Relaxed surfaces of SbAsSe3 (Pnma)

Miller indices refer to the conventional cell with roughly a = 9.9 Å, b = 3.9 Å, c = 14.1 Å. A slab's termination, or an adsorbate's site, needn't be the most stable one. Unless it was free, the lattice is the bulk crystal's, which may come from another functional.

A (101) slab (8 As, 8 Sb and 24 Se atoms), relaxed in r2SCAN+rVV10:
40
Lattice="3.8144 0 0 0 16.4323 0 0 0 31.6374" pbc="T T F"
Se 2.861 14.835 6.801
As 0.954 14.915 8.391
Se 2.861 3.933 8.572
Se 0.954 0.923 8.653
As 0.954 5.371 9.308
Se 2.861 7.655 10.226
Sb 2.861 1.19 10.664
Se 2.861 15.05 10.932
Sb 0.954 9.764 10.954
Se 0.954 4.661 11.646
Se 2.861 11.622 11.765
Sb 2.861 6.508 12.566
Se 0.954 1.152 13.001
Sb 0.954 14.965 13.125
Se 0.954 8.673 13.329
As 2.861 10.753 14.157
Se 2.861 4.045 14.725
Se 0.954 12.245 14.905
As 2.861 1.114 15.233
Se 2.861 15.074 15.196
As 0.954 4.238 16.405
Se 0.954 6.71 16.441
Se 2.861 9.539 16.732
Se 0.954 1.307 16.913
As 0.954 11.031 17.481
Se 2.861 13.111 18.308
Sb 2.861 6.82 18.512
Se 2.861 4.2 18.637
Sb 0.954 15.277 19.071
Se 0.954 10.162 19.873
Se 2.861 0.691 19.991
Se 0.954 6.735 20.706
Sb 2.861 12.021 20.684
Sb 0.954 4.162 20.973
Se 0.954 14.13 21.412
As 2.861 16.413 22.33
Se 2.861 4.429 22.984
Se 0.954 1.419 23.065
As 2.861 6.87 23.247
Se 0.954 6.95 24.836
